Relaxed point defects in Ga2SiTe (I-42d)

Each is one defect in a periodic cell, named by the atoms that it adds and removes. Nearby atoms may have rearranged, and its site needn't be the most stable one. Unless it was free, the lattice is the bulk crystal's, which may come from another functional.

One Te vacancy (Ga24Si12Te11, charge +2), relaxed in r2SCAN+rVV10:
47
Lattice="2.9412 -8.8236 -5.8929 2.9412 8.8236 -5.8929 8.8236 -2.9412 5.8929" pbc="T T T"
Si 5.842 -2.956 -8.866
Te 8.816 -0.001 -8.833
Ga 7.545 -1.983 -7.561
Ga 4.227 1.982 -7.57
Ga 4.437 -4.175 -7.361
Te 5.895 -5.895 -5.891
Si 2.925 2.947 -5.855
Si 8.839 -2.956 -5.849
Ga 13.543 -4.403 -4.463
Ga 4.131 -7.376 -4.445
Ga 7.625 -4.432 -4.412
Ga 10.033 -1.447 -4.437
Ga 4.151 4.434 -4.443
Ga 3.909 -1.656 -4.24
Ga 7.857 1.662 -4.221
Si 2.997 -5.872 -2.981
Si 8.827 -5.882 -2.953
Te 11.778 -2.946 -2.962
Te 5.871 2.932 -2.953
Te 5.878 -2.932 -2.948
Si 8.832 -0.051 -2.922
Si 2.937 0.048 -2.941
Ga 10.303 -10.587 -1.493
Ga 7.382 -7.074 -1.467
Ga 10.275 -4.688 -1.475
Ga 1.474 -1.194 -1.484
Ga 4.425 1.173 -1.452
Ga 10.291 1.207 -1.472
Ga 7.366 4.7 -1.472
Ga 4.392 -4.685 -1.449
Ga 7.336 -1.184 -1.444
Si 11.765 -5.905 -0.056
Te 8.828 -8.836 -0.014
Si 5.904 -5.866 -0.034
Te 8.814 -2.95 -0.009
Te 2.944 -2.93 -0.009
Si 5.891 0.013 0.01
Te 8.82 2.945 -0.005
Ga 10.565 -7.359 1.46
Ga 7.063 -4.4 1.487
Ga 4.711 -1.465 1.471
Ga 10.534 -1.485 1.464
Ga 7.068 1.483 1.474
Te 8.827 -5.884 2.937
Si 5.876 -2.933 2.943
Te 8.819 0.004 2.936
Si 8.837 -2.935 5.861

One Te vacancy (Ga24Si12Te11, charge -2, atomic moments summing to 1 μB), loosely relaxed in r2SCAN+rVV10:
47
Lattice="2.9412 -8.8236 -5.8929 2.9412 8.8236 -5.8929 8.8236 -2.9412 5.8929" pbc="T T T"
Te 8.758 -0.038 -8.762
Si 5.912 2.875 -8.839
Si 5.87 -2.79 -8.697
Ga 4.363 -4.145 -7.431
Ga 4.668 1.488 -7.249
Ga 6.486 -1.333 -6.655
Te 5.911 -5.874 -5.951
Si 2.962 -2.97 -5.899
Si 8.543 -2.714 -5.913
Si 3.104 2.923 -5.866
Si 8.834 2.856 -5.896
Ga 4.446 -1.43 -4.717
Ga 7.527 1.263 -4.603
Ga 4.204 -7.367 -4.434
Ga 7.685 -4.38 -4.416
Ga 13.53 -4.428 -4.448
Ga 9.955 -1.477 -4.413
Ga 4.101 4.49 -4.286
Si 3.117 -0.076 -3.108
Si 8.861 -5.901 -2.98
Te 11.759 -2.926 -2.974
Si 8.823 0.026 -2.953
Te 5.926 2.955 -2.985
Te 5.887 -2.987 -2.926
Si 8.784 5.899 -2.948
Ga 1.598 -1.185 -1.55
Ga 10.318 -10.63 -1.476
Ga 7.352 -7.081 -1.543
Ga 4.441 -4.762 -1.469
Ga 10.336 -4.731 -1.502
Ga 7.382 -1.21 -1.483
Ga 10.36 1.116 -1.469
Ga 4.446 1.186 -1.542
Ga 7.141 4.886 -1.496
Te 8.793 3.008 -0.075
Te 8.841 -8.854 -0.013
Te 2.975 -2.956 0.014
Te 8.848 -2.969 0.01
Si 0.086 -0.023 -0.04
Si 5.9 0.01 -0.039
Ga 10.673 -1.491 1.443
Ga 7.102 1.484 1.417
Ga 10.61 -7.381 1.494
Ga 6.999 -4.453 1.485
Ga 4.692 -1.391 1.492
Te 8.831 -5.89 2.944
Te 8.834 -0.061 2.886

One Te vacancy (Ga24Si12Te11, charge +1, atomic moments summing to 0.3 μB), relaxed in r2SCAN+rVV10:
47
Lattice="2.9412 -8.8236 -5.8929 2.9412 8.8236 -5.8929 8.8236 -2.9412 5.8929" pbc="T T T"
Si 5.861 -2.933 -8.858
Te 8.803 -0.005 -8.836
Ga 4.337 1.843 -7.455
Ga 4.425 -4.149 -7.384
Ga 7.416 -1.841 -7.438
Te 5.888 -5.889 -5.901
Si 8.806 -2.926 -5.859
Te 11.763 -0.016 -5.903
Si 2.963 2.915 -5.854
Ga 13.537 -4.408 -4.461
Ga 4.124 -7.368 -4.442
Ga 7.633 -4.425 -4.413
Ga 10.013 -1.454 -4.426
Ga 4.137 4.427 -4.424
Ga 4.02 -1.569 -4.344
Ga 7.804 1.62 -4.274
Si 2.966 -5.888 -2.972
Si 8.827 -5.884 -2.953
Te 5.882 -2.933 -2.956
Te 11.779 -2.938 -2.961
Si 2.96 0.024 -2.955
Te 5.877 2.936 -2.952
Si 8.825 -0.034 -2.925
Si 8.809 5.886 -2.95
Ga 10.298 -10.591 -1.489
Ga 7.368 -7.081 -1.482
Ga 4.394 -4.693 -1.474
Ga 10.286 -4.684 -1.486
Ga 1.485 -1.201 -1.495
Ga 4.422 1.177 -1.459
Ga 10.316 1.171 -1.465
Ga 7.34 4.72 -1.466
Ga 7.338 -1.187 -1.448
Si 11.772 -5.887 -0.056
Si 5.891 -5.877 -0.041
Te 2.94 -2.942 -0.005
Te 8.818 -2.947 0.002
Si 0.018 0.001 -0.036
Si 5.885 0.011 0.008
Te 8.821 2.942 -0.019
Ga 10.586 -7.348 1.459
Ga 7.049 -4.415 1.485
Ga 4.701 -1.463 1.474
Ga 10.559 -1.483 1.479
Ga 7.071 1.485 1.467
Te 8.828 -5.897 2.932
Te 8.819 0 2.933

One Te vacancy (Ga24Si12Te11, charge -1, atomic moments summing to 0.5 μB), loosely relaxed in r2SCAN+rVV10:
47
Lattice="2.9412 -8.8236 -5.8929 2.9412 8.8236 -5.8929 8.8236 -2.9412 5.8929" pbc="T T T"
Si 5.85 -2.859 -8.763
Si 5.883 2.887 -8.844
Te 8.718 -0.043 -8.738
Ga 4.359 -4.154 -7.415
Ga 4.665 1.488 -7.268
Ga 6.657 -1.368 -6.915
Te 5.896 -5.897 -5.941
Si 2.985 -2.921 -5.904
Si 8.561 -2.76 -5.933
Te 11.78 -0.018 -5.893
Si 3.091 2.868 -5.87
Ga 4.488 -1.358 -4.76
Ga 13.529 -4.435 -4.468
Ga 9.965 -1.493 -4.452
Ga 4.178 -7.358 -4.425
Ga 7.658 -4.396 -4.425
Ga 4.103 4.477 -4.369
Ga 7.843 1.617 -4.246
Si 3.086 -0.095 -3.121
Si 8.835 -5.91 -2.985
Te 5.857 -2.995 -2.956
Te 11.767 -2.948 -2.971
Te 5.878 2.941 -2.96
Si 8.824 -0.07 -2.895
Si 8.788 5.904 -2.939
Ga 10.312 -10.614 -1.469
Ga 7.357 -7.118 -1.527
Ga 4.393 -4.735 -1.479
Ga 10.317 -4.745 -1.505
Ga 1.574 -1.178 -1.548
Ga 7.294 -1.249 -1.458
Ga 4.385 1.14 -1.523
Ga 10.373 1.109 -1.466
Ga 7.19 4.848 -1.486
Te 8.792 2.967 -0.066
Si 5.916 -5.894 -0.041
Te 2.96 -2.951 0.004
Te 8.827 -2.969 -0.007
Si 0.075 -0.014 -0.038
Si 5.854 0.004 -0.014
Ga 7.085 1.468 1.423
Ga 10.63 -7.342 1.48
Ga 7.049 -4.409 1.498
Ga 10.631 -1.494 1.469
Ga 4.661 -1.414 1.515
Te 8.835 -5.9 2.942
Te 8.823 -0.05 2.893

One Te vacancy (Ga24Si12Te11, charge -3, atomic moments summing to 0.5 μB), loosely relaxed in r2SCAN+rVV10:
47
Lattice="2.9412 -8.8236 -5.8929 2.9412 8.8236 -5.8929 8.8236 -2.9412 5.8929" pbc="T T T"
Te 8.813 -0.054 -8.836
Si 5.901 2.851 -8.842
Si 5.952 -2.682 -8.568
Ga 4.398 -4.088 -7.4
Ga 4.855 1.38 -7.185
Ga 6.245 -0.908 -6.311
Te 5.925 -5.88 -5.977
Si 8.406 -2.594 -5.975
Si 2.929 -2.994 -5.859
Te 11.756 -0.041 -5.936
Si 8.828 2.813 -5.917
Si 3.164 2.888 -5.872
Te 5.903 5.855 -5.867
Ga 4.421 -1.492 -4.664
Ga 7.544 1.114 -4.743
Ga 7.682 -4.338 -4.464
Ga 4.228 -7.365 -4.443
Ga 13.562 -4.428 -4.38
Ga 9.953 -1.53 -4.448
Ga 4.042 4.506 -4.232
Si 3.095 -0.117 -3.091
Si 8.887 -5.865 -3.026
Si 8.841 -0.005 -2.983
Te 5.935 2.926 -3.04
Si 8.774 5.899 -2.97
Te 5.866 -3.029 -2.899
Te 11.784 -2.911 -2.936
Te 11.772 2.908 -2.94
Ga 7.355 -7.067 -1.614
Ga 4.462 1.173 -1.578
Ga 4.42 -4.79 -1.462
Ga 10.354 -4.74 -1.501
Ga 1.58 -1.178 -1.522
Ga 7.397 -1.237 -1.517
Ga 10.368 1.072 -1.459
Ga 7.041 4.952 -1.549
Si 5.937 0.012 -0.08
Te 8.82 3.035 -0.082
Te 8.838 -2.993 0.018
Si 0.067 -0.023 -0.021
Ga 10.694 -1.505 1.441
Ga 4.722 -1.381 1.438
Ga 7.133 1.495 1.382
Ga 10.593 -7.432 1.473
Ga 6.981 -4.503 1.494
Te 8.861 -0.041 2.891
Ga 7.377 -1.811 4.406

One Si vacancy (Ga24Si11Te12, charge -4), loosely relaxed in r2SCAN+rVV10:
47
Lattice="2.9412 -8.8236 -5.8929 2.9412 8.8236 -5.8929 8.8236 -2.9412 5.8929" pbc="T T T"
Si 5.883 -2.771 -9.001
Ga 4.436 -3.994 -7.495
Ga 7.402 -1.762 -7.439
Ga 4.382 1.782 -7.442
Te 5.816 -5.833 -5.932
Si 8.835 -2.937 -5.906
Te 11.778 -0.092 -5.916
Te 5.845 -0.015 -5.901
Si 2.959 2.967 -5.91
Ga 3.703 -7.716 -4.918
Ga 13.972 -4.036 -4.86
Ga 7.618 -4.431 -4.469
Ga 4.153 4.479 -4.451
Ga 9.996 -1.465 -4.397
Ga 4.004 -1.44 -4.36
Ga 7.619 1.465 -4.426
Si 2.981 -6.041 -3.115
Te 5.893 -8.788 -2.989
Te 11.728 -2.953 -2.964
Te 5.848 -2.949 -2.951
Si 8.807 -5.88 -2.947
Si 8.79 -0.005 -2.935
Te 5.871 2.933 -2.93
Si 2.799 -0.017 -2.822
Ga 7.374 -7.144 -1.455
Ga 4.364 -4.82 -1.534
Ga 10.264 -4.652 -1.473
Ga 10.285 1.205 -1.492
Ga 7.413 4.697 -1.46
Ga 7.311 -1.169 -1.444
Ga 4.343 1.188 -1.434
Ga 1.164 -0.842 -1.045
Si 5.894 -5.906 -0.019
Si 11.744 -5.875 -0.022
Te 3.031 -2.948 0
Te 8.79 -2.918 0.048
Si 5.856 0.018 0.047
Te 8.883 2.979 0.022
Ga 10.55 -7.42 1.443
Ga 7.023 -4.466 1.546
Ga 10.604 -1.396 1.541
Ga 7.118 1.508 1.457
Ga 4.794 -1.504 1.613
Te 8.857 -5.907 2.931
Te 8.801 0.05 2.964
Si 6.061 -2.925 3.105
Ga 7.782 -2.2 4.863

One Si vacancy (Ga24Si11Te12, charge +2), relaxed in r2SCAN+rVV10:
47
Lattice="2.9412 -8.8236 -5.8929 2.9412 8.8236 -5.8929 8.8236 -2.9412 5.8929" pbc="T T T"
Si 5.99 -2.955 -8.931
Si 5.762 2.974 -8.767
Ga 4.416 -3.97 -7.402
Ga 4.356 1.633 -7.35
Ga 7.316 -1.767 -7.333
Te 5.902 -5.805 -5.948
Si 8.835 -2.944 -5.921
Si 2.938 2.876 -5.885
Si 8.803 2.916 -5.877
Te 5.842 5.872 -5.875
Te 5.808 -0.055 -5.826
Te 11.747 0.029 -5.844
Ga 13.955 -4.487 -4.855
Ga 7.632 -4.339 -4.393
Ga 10.058 -1.581 -4.388
Ga 7.671 1.364 -4.448
Ga 4.199 4.283 -4.405
Ga 3.951 -1.472 -4.239
Ga 4.479 -6.989 -4.091
Te 11.962 -3.033 -3.139
Si 8.838 -5.828 -2.979
Si 8.854 -0.092 -2.969
Si 8.761 5.758 -3.015
Te 5.927 -8.852 -2.936
Te 5.84 -2.932 -2.917
Te 5.907 2.813 -2.947
Te 11.751 2.895 -2.91
Si 2.681 -0.017 -2.719
Ga 9.939 -10.221 -1.837
Ga 7.377 -6.997 -1.49
Ga 4.411 -4.693 -1.455
Ga 10.346 -4.654 -1.545
Ga 7.36 -1.191 -1.473
Ga 10.295 1.091 -1.492
Ga 7.309 4.621 -1.476
Ga 4.368 1.116 -1.448
Ga 1.085 -1.161 -1.122
Te 8.905 2.942 -0.088
Si 11.761 -5.806 -0.007
Te 8.841 -2.943 -0.02
Si 5.919 0.024 -0.014
Ga 7.137 -4.46 1.435
Ga 4.736 -1.485 1.404
Ga 7.073 1.567 1.415
Ga 10.621 -7.299 1.452
Ga 10.567 -1.504 1.515
Te 8.837 0.105 2.925

One Si vacancy (Ga24Si11Te12, charge -2), loosely relaxed in r2SCAN+rVV10:
47
Lattice="2.9412 -8.8236 -5.8929 2.9412 8.8236 -5.8929 8.8236 -2.9412 5.8929" pbc="T T T"
Si 5.815 -2.709 -9.03
Te 8.897 -0.07 -8.826
Ga 4.402 -3.988 -7.502
Ga 7.313 -1.787 -7.391
Ga 4.402 1.77 -7.419
Te 5.89 -5.791 -5.932
Si 8.801 -2.941 -5.895
Te 11.85 -0.202 -5.94
Te 5.794 -0.03 -5.866
Si 8.825 2.857 -5.928
Ga 4.123 -7.743 -4.674
Ga 13.563 -3.952 -4.679
Ga 4.1 4.57 -4.523
Ga 7.656 -4.426 -4.409
Ga 9.967 -1.426 -4.438
Ga 7.569 1.469 -4.425
Ga 4.014 -1.5 -4.311
Si 2.997 -6.082 -3.113
Si 8.778 0.025 -2.955
Te 5.826 3.004 -2.997
Si 8.832 -5.902 -2.916
Te 5.881 -2.954 -2.922
Te 11.653 -2.918 -2.911
Si 2.938 0.12 -2.874
Si 8.86 5.736 -2.908
Ga 4.391 -4.812 -1.556
Ga 7.41 -7.176 -1.45
Ga 10.291 1.234 -1.545
Ga 7.318 4.654 -1.459
Ga 10.245 -4.683 -1.405
Ga 7.363 -1.171 -1.429
Ga 4.459 1.26 -1.437
Ga 1.28 -0.235 -1.118
Te 2.938 -2.846 -0.09
Si 11.775 0.076 -0.065
Si 11.75 -5.899 0.014
Si 5.909 0.025 0.048
Te 8.824 2.946 0.006
Te 8.81 -2.92 0.086
Ga 10.564 -7.468 1.422
Ga 7.06 -4.57 1.508
Ga 4.789 -1.544 1.503
Ga 10.637 -1.338 1.498
Ga 7.137 1.457 1.535
Te 8.909 -5.888 2.95
Te 8.837 -0.029 3.026
Ga 7.624 -2.622 4.68

One Si vacancy (Ga24Si11Te12, charge -3, atomic moments summing to 0.5 μB), loosely relaxed in r2SCAN+rVV10:
47
Lattice="2.9412 -8.8236 -5.8929 2.9412 8.8236 -5.8929 8.8236 -2.9412 5.8929" pbc="T T T"
Si 5.847 -2.749 -8.988
Ga 4.415 -4.019 -7.493
Ga 7.376 -1.765 -7.421
Ga 4.409 1.798 -7.422
Te 5.835 -5.839 -5.928
Si 8.822 -2.934 -5.899
Te 11.809 -0.121 -5.928
Te 5.836 -0.017 -5.899
Si 8.819 2.918 -5.913
Ga 3.848 -7.811 -4.819
Ga 13.701 -3.995 -4.689
Ga 7.632 -4.436 -4.454
Ga 4.121 4.536 -4.482
Ga 4.038 -1.469 -4.364
Ga 9.988 -1.431 -4.423
Ga 7.592 1.482 -4.428
Si 2.994 -6.059 -3.121
Te 5.911 -8.819 -2.971
Te 5.845 2.979 -2.958
Si 8.816 -5.891 -2.936
Te 5.87 -2.948 -2.942
Te 11.7 -2.921 -2.926
Si 8.786 0.023 -2.949
Si 2.897 0.051 -2.883
Si 8.961 5.84 -2.814
Ga 4.363 -4.802 -1.554
Ga 10.292 1.225 -1.514
Ga 7.369 4.685 -1.463
Ga 7.38 -7.14 -1.446
Ga 10.257 -4.675 -1.446
Ga 7.335 -1.159 -1.444
Ga 4.398 1.221 -1.433
Ga 1.235 -0.699 -1.216
Si 11.754 -5.888 -0.011
Te 2.972 -2.875 -0.039
Si 5.882 0.021 0.049
Si 11.782 0.061 -0.037
Te 8.849 2.963 0.015
Te 8.806 -2.911 0.054
Ga 10.566 -7.435 1.435
Ga 7.033 -4.485 1.528
Ga 10.621 -1.363 1.512
Ga 7.13 1.474 1.502
Ga 4.802 -1.509 1.587
Te 8.883 -5.882 2.939
Te 8.814 -0.012 2.999
Ga 7.733 -2.465 4.868

One Si vacancy (Ga24Si11Te12, charge +1, atomic moments summing to 0.5 μB), relaxed in r2SCAN+rVV10:
47
Lattice="2.9412 -8.8236 -5.8929 2.9412 8.8236 -5.8929 8.8236 -2.9412 5.8929" pbc="T T T"
Ga 5.56 -1.159 -10.683
Si 6.025 -2.867 -8.937
Si 5.803 2.921 -8.795
Ga 4.45 -3.962 -7.416
Ga 7.397 -1.769 -7.319
Ga 4.333 1.713 -7.345
Te 5.713 -5.917 -5.884
Si 8.816 -2.99 -5.861
Si 2.924 2.923 -5.851
Si 8.823 2.898 -5.883
Te 5.918 5.843 -5.883
Te 5.825 -0.029 -5.847
Te 11.726 -0.006 -5.842
Ga 7.548 -4.439 -4.435
Ga 7.65 1.392 -4.425
Ga 4.205 4.339 -4.398
Ga 3.898 -7.589 -4.319
Ga 10.016 -1.596 -4.32
Ga 3.994 -1.476 -4.3
Te 11.928 -2.999 -3.066
Si 8.828 -5.838 -2.985
Te 11.755 2.859 -2.953
Si 8.769 5.761 -3.001
Te 5.91 -8.836 -2.939
Te 5.843 -2.947 -2.927
Si 8.836 -0.051 -2.934
Te 5.904 2.86 -2.911
Si 2.757 -0.016 -2.775
Ga 9.953 -10.223 -1.834
Ga 7.378 -7.031 -1.507
Ga 4.439 -4.757 -1.502
Ga 10.32 -4.64 -1.543
Ga 7.333 -1.179 -1.47
Ga 4.326 1.183 -1.414
Ga 10.258 1.153 -1.432
Ga 7.344 4.636 -1.418
Ga 1.231 -1.259 -1.265
Si 11.746 -5.821 -0.027
Te 8.829 -2.927 -0.005
Si 5.904 0.06 -0.016
Te 9.01 3.065 -0.002
Ga 10.64 -7.345 1.444
Ga 7.127 -4.46 1.434
Ga 4.743 -1.439 1.449
Ga 7.105 1.614 1.378
Ga 10.57 -1.485 1.525
Te 8.833 0.117 2.915

One Si vacancy (Ga24Si11Te12, charge -1, atomic moments summing to 0.5 μB), loosely relaxed in r2SCAN+rVV10:
47
Lattice="2.9412 -8.8236 -5.8929 2.9412 8.8236 -5.8929 8.8236 -2.9412 5.8929" pbc="T T T"
Si 5.848 -2.756 -9.035
Te 8.925 -0.072 -8.806
Ga 4.379 -3.982 -7.501
Ga 7.302 -1.773 -7.388
Ga 4.419 1.745 -7.418
Te 5.918 -5.743 -5.951
Si 8.801 -2.938 -5.916
Te 11.861 -0.197 -5.932
Te 5.772 -0.044 -5.852
Si 8.83 2.865 -5.918
Ga 13.507 -4.121 -4.719
Ga 4.273 -7.604 -4.615
Ga 9.973 -1.441 -4.455
Ga 4.116 4.525 -4.539
Ga 7.662 -4.399 -4.406
Ga 7.576 1.447 -4.446
Ga 3.965 -1.501 -4.269
Si 2.999 -6.059 -3.099
Te 11.693 -2.93 -2.962
Si 8.781 0.004 -2.973
Te 5.825 2.978 -3.021
Si 8.832 -5.885 -2.923
Te 5.876 -2.939 -2.929
Si 8.865 5.734 -2.931
Si 2.84 0.11 -2.823
Ga 4.421 -4.796 -1.565
Ga 10.308 1.199 -1.574
Ga 7.412 -7.152 -1.457
Ga 7.302 4.653 -1.493
Ga 10.257 -4.675 -1.423
Ga 7.36 -1.169 -1.441
Ga 4.437 1.255 -1.444
Ga 1.343 -0.235 -0.869
Te 2.918 -2.822 -0.08
Si 11.773 0.042 -0.073
Si 11.744 -5.886 0.014
Si 5.899 0.024 0.03
Te 8.797 2.911 -0.046
Te 8.812 -2.922 0.062
Ga 10.57 -7.455 1.424
Ga 7.098 -4.572 1.506
Ga 4.792 -1.544 1.489
Ga 10.607 -1.355 1.494
Ga 7.106 1.455 1.532
Te 8.918 -5.907 2.959
Te 8.818 -0.04 3.033
Ga 7.535 -2.452 4.69

One Ga vacancy (Ga23Si12Te12, charge -3), loosely relaxed in r2SCAN+rVV10:
47
Lattice="2.9412 -8.8236 -5.8929 2.9412 8.8236 -5.8929 8.8236 -2.9412 5.8929" pbc="T T T"
Si 5.887 -2.895 -8.854
Ga 4.492 1.875 -7.462
Ga 7.426 -1.729 -7.417
Ga 4.481 -4.115 -7.338
Si 8.769 2.917 -5.969
Si 8.826 -2.934 -5.896
Te 5.857 -0.017 -5.9
Si 2.976 2.964 -5.924
Te 5.811 -5.919 -5.83
Si 3.124 -8.393 -5.545
Ga 7.613 -4.451 -4.495
Ga 4.138 4.491 -4.462
Ga 13.637 -4.258 -4.448
Ga 4.075 -1.491 -4.378
Ga 10.013 -1.473 -4.422
Ga 7.64 1.449 -4.441
Si 3.099 -6.284 -3.291
Te 5.803 -8.79 -3.065
Si 8.773 -5.907 -2.955
Te 5.88 2.96 -2.962
Te 5.843 -2.999 -2.945
Te 11.729 -2.957 -2.906
Si 2.904 -0.004 -2.885
Si 8.805 -0.022 -2.942
Ga 4.227 -4.915 -1.615
Ga 7.266 -7.162 -1.537
Ga 10.252 -4.747 -1.46
Ga 7.296 -1.193 -1.478
Ga 10.302 1.191 -1.497
Ga 7.375 4.71 -1.463
Ga 10.388 -10.727 -1.361
Ga 4.361 1.249 -1.426
Ga 1.341 -0.987 -1.271
Te 8.811 -8.84 -0.044
Si 11.747 -5.922 0.012
Te 2.971 -2.889 -0.029
Te 8.804 -2.943 0.018
Si 5.844 -0.003 0.014
Te 8.853 2.96 0.017
Ga 10.648 -7.497 1.507
Ga 7.029 -4.495 1.46
Ga 10.631 -1.442 1.49
Ga 7.065 1.468 1.47
Ga 4.697 -1.459 1.579
Te 8.839 -5.895 2.927
Si 5.947 -2.975 2.964
Te 8.827 0.011 2.967

One Ga vacancy (Ga23Si12Te12, charge -1), relaxed in r2SCAN+rVV10:
47
Lattice="2.9412 -8.8236 -5.8929 2.9412 8.8236 -5.8929 8.8236 -2.9412 5.8929" pbc="T T T"
Si 5.806 2.414 -9.323
Si 5.893 -2.917 -8.847
Ga 4.417 1.681 -7.469
Ga 7.425 -1.765 -7.41
Ga 4.494 -4.138 -7.333
Si 8.784 2.891 -5.972
Si 3.005 2.963 -5.955
Si 8.829 -2.959 -5.9
Te 5.835 -0.067 -5.893
Te 11.657 0.022 -5.93
Te 5.816 -5.937 -5.834
Si 2.933 -8.308 -5.391
Ga 7.619 -4.466 -4.502
Ga 7.601 1.445 -4.462
Ga 4.145 4.486 -4.478
Ga 9.948 -1.472 -4.414
Ga 13.547 -4.267 -4.31
Ga 4.039 -1.518 -4.341
Te 5.794 -8.833 -3.063
Si 8.774 -5.916 -2.971
Te 5.862 -3.006 -2.969
Te 5.916 3.002 -2.98
Te 11.617 -3.003 -2.881
Si 8.797 0.017 -2.947
Si 2.956 0.07 -2.87
Ga 4.41 -5.08 -1.848
Ga 7.256 -7.156 -1.587
Ga 7.335 -1.186 -1.454
Ga 10.335 1.22 -1.519
Ga 7.407 4.727 -1.459
Ga 10.202 -4.79 -1.42
Ga 4.447 1.299 -1.437
Ga 10.326 -10.567 -1.347
Ga 1.566 -0.797 -1.068
Te 2.982 -2.951 -0.085
Si 11.761 -5.928 0.004
Te 8.818 -2.942 0.03
Si 5.883 0.015 0.009
Te 8.908 2.989 0.02
Ga 10.574 -7.474 1.404
Ga 7.062 -4.477 1.462
Ga 4.723 -1.462 1.537
Ga 10.644 -1.429 1.474
Ga 7.104 1.482 1.475
Te 8.924 -5.808 3.029
Si 5.983 -2.958 2.974
Te 8.847 0.019 2.974

One Ga vacancy (Ga23Si12Te12, charge -2, atomic moments summing to 0.5 μB), loosely relaxed in r2SCAN+rVV10:
47
Lattice="2.9412 -8.8236 -5.8929 2.9412 8.8236 -5.8929 8.8236 -2.9412 5.8929" pbc="T T T"
Si 5.913 2.5 -9.234
Si 5.89 -2.909 -8.851
Ga 4.449 1.767 -7.459
Ga 7.426 -1.748 -7.415
Ga 4.488 -4.132 -7.338
Si 8.829 -2.946 -5.896
Te 5.846 -0.042 -5.895
Te 11.705 0 -5.939
Si 2.989 2.96 -5.937
Te 5.815 -5.926 -5.831
Si 3.034 -8.351 -5.467
Ga 7.615 -4.458 -4.499
Ga 7.62 1.451 -4.456
Ga 4.142 4.483 -4.469
Ga 13.595 -4.263 -4.383
Ga 4.06 -1.504 -4.362
Ga 9.983 -1.473 -4.414
Te 5.797 -8.812 -3.064
Si 8.772 -5.912 -2.964
Te 5.859 -2.995 -2.958
Te 5.897 2.978 -2.968
Te 11.678 -2.979 -2.894
Si 2.93 0.027 -2.878
Si 8.804 0.003 -2.946
Ga 4.308 -4.968 -1.716
Ga 7.259 -7.158 -1.564
Ga 7.322 -1.186 -1.465
Ga 10.32 1.207 -1.505
Ga 7.393 4.716 -1.459
Ga 10.358 -10.657 -1.357
Ga 10.228 -4.767 -1.445
Ga 4.398 1.269 -1.43
Ga 1.446 -0.9 -1.174
Si 5.838 -5.915 -0.081
Te 2.977 -2.93 -0.057
Si 11.757 -5.923 0.002
Te 8.815 -2.943 0.023
Si 5.863 0.005 0.011
Te 8.882 2.974 0.022
Ga 10.608 -7.481 1.442
Ga 7.049 -4.488 1.459
Ga 10.637 -1.437 1.486
Ga 7.082 1.473 1.474
Ga 4.708 -1.463 1.554
Te 8.886 -5.848 2.981
Si 5.961 -2.971 2.963
Te 8.834 0.013 2.97

One interstitial Te atom (Ga24Si12Te13, charge -2), loosely relaxed in r2SCAN+rVV10:
49
Lattice="2.9412 -8.8236 -5.8929 2.9412 8.8236 -5.8929 8.8236 -2.9412 5.8929" pbc="T T T"
Si 5.939 -3.015 -8.863
Te 8.874 -0.032 -8.818
Ga 4.468 1.795 -7.486
Ga 7.366 -1.79 -7.377
Ga 4.743 -4.025 -7.091
Si 8.82 -3.009 -5.916
Te 5.918 0.055 -5.936
Si 2.944 8.688 -5.852
Si 3.226 -2.775 -5.766
Te 5.976 -5.878 -5.714
Te 11.589 -0.116 -5.712
Ga 4.147 -7.445 -4.452
Ga 7.699 1.492 -4.474
Ga 4.146 4.383 -4.506
Ga 13.516 -4.511 -4.391
Ga 7.745 -4.399 -4.271
Ga 9.835 -1.543 -4.343
Ga 4.188 -1.23 -4.281
Si 8.977 -5.985 -2.969
Si 3.029 -5.905 -3.047
Te 11.799 -2.967 -2.994
Si 2.697 0.125 -3.038
Te 5.876 2.963 -3.013
Te 5.931 -2.843 -2.913
Si 8.755 0.004 -2.921
Ga 4.104 1.362 -1.673
Te 11.397 -8.344 -1.649
Ga 10.598 -4.971 -1.572
Ga 4.48 -4.707 -1.563
Ga 10.326 1.188 -1.569
Ga 7.41 4.81 -1.609
Ga 7.446 -7.108 -1.462
Ga 1.407 -1.233 -1.539
Ga 10.235 -10.675 -1.3
Ga 7.369 -1.02 -1.297
Te 8.953 -3.289 -0.338
Si 5.546 0.148 -0.33
Te 8.832 3.006 -0.158
Si 5.948 -5.854 -0.052
Te 2.959 -2.954 -0.079
Si 11.813 -0.004 -0.124
Ga 6.798 1.665 1.014
Ga 10.533 -1.613 1.092
Ga 10.808 -7.463 1.198
Te 8.184 -0.538 1.338
Ga 7.174 -4.388 1.395
Ga 4.752 -1.362 1.359
Te 8.877 -5.926 2.832
Si 5.993 -2.826 2.812

One interstitial Te atom (Ga24Si12Te13, charge -1, atomic moments summing to 0.4 μB), loosely relaxed in r2SCAN+rVV10:
49
Lattice="2.9412 -8.8236 -5.8929 2.9412 8.8236 -5.8929 8.8236 -2.9412 5.8929" pbc="T T T"
Si 5.949 -2.991 -8.855
Ga 4.493 1.775 -7.456
Ga 7.385 -1.774 -7.38
Ga 4.765 -4.053 -7.104
Si 3.011 2.942 -6.014
Si 8.844 -2.981 -5.923
Te 5.896 0.013 -5.922
Te 6.009 -5.939 -5.783
Si 3.121 -2.898 -5.819
Si 2.965 8.727 -5.824
Te 11.642 -0.051 -5.714
Ga 7.682 1.475 -4.472
Ga 4.142 4.389 -4.489
Ga 4.158 -7.397 -4.432
Ga 13.527 -4.484 -4.377
Ga 9.889 -1.526 -4.355
Ga 7.737 -4.404 -4.336
Ga 4.118 -1.337 -4.343
Si 2.711 0.079 -3.063
Si 8.952 -5.978 -3.019
Si 3.025 -5.878 -3.006
Te 11.805 -2.957 -2.98
Te 5.889 -2.895 -2.982
Te 5.896 2.961 -3.019
Te 5.929 -8.82 -2.919
Si 8.768 -0.006 -2.934
Te 11.425 -8.305 -1.836
Ga 4.193 1.264 -1.723
Ga 10.546 -4.942 -1.612
Ga 7.414 4.808 -1.598
Ga 7.448 -7.069 -1.47
Ga 4.472 -4.697 -1.512
Ga 1.421 -1.2 -1.506
Ga 10.311 1.164 -1.543
Ga 7.331 -1.148 -1.433
Ga 10.25 -10.635 -1.256
Te 8.908 -3.229 -0.343
Si 5.621 0.075 -0.317
Te 8.852 3.013 -0.145
Si 5.946 -5.86 -0.03
Te 2.959 -2.931 -0.05
Ga 6.816 1.669 0.968
Ga 10.567 -1.597 1.102
Ga 10.656 -7.359 1.425
Ga 7.141 -4.358 1.405
Ga 4.745 -1.362 1.393
Te 8.216 -0.545 1.448
Te 8.841 -5.887 2.88
Si 5.997 -2.804 2.855
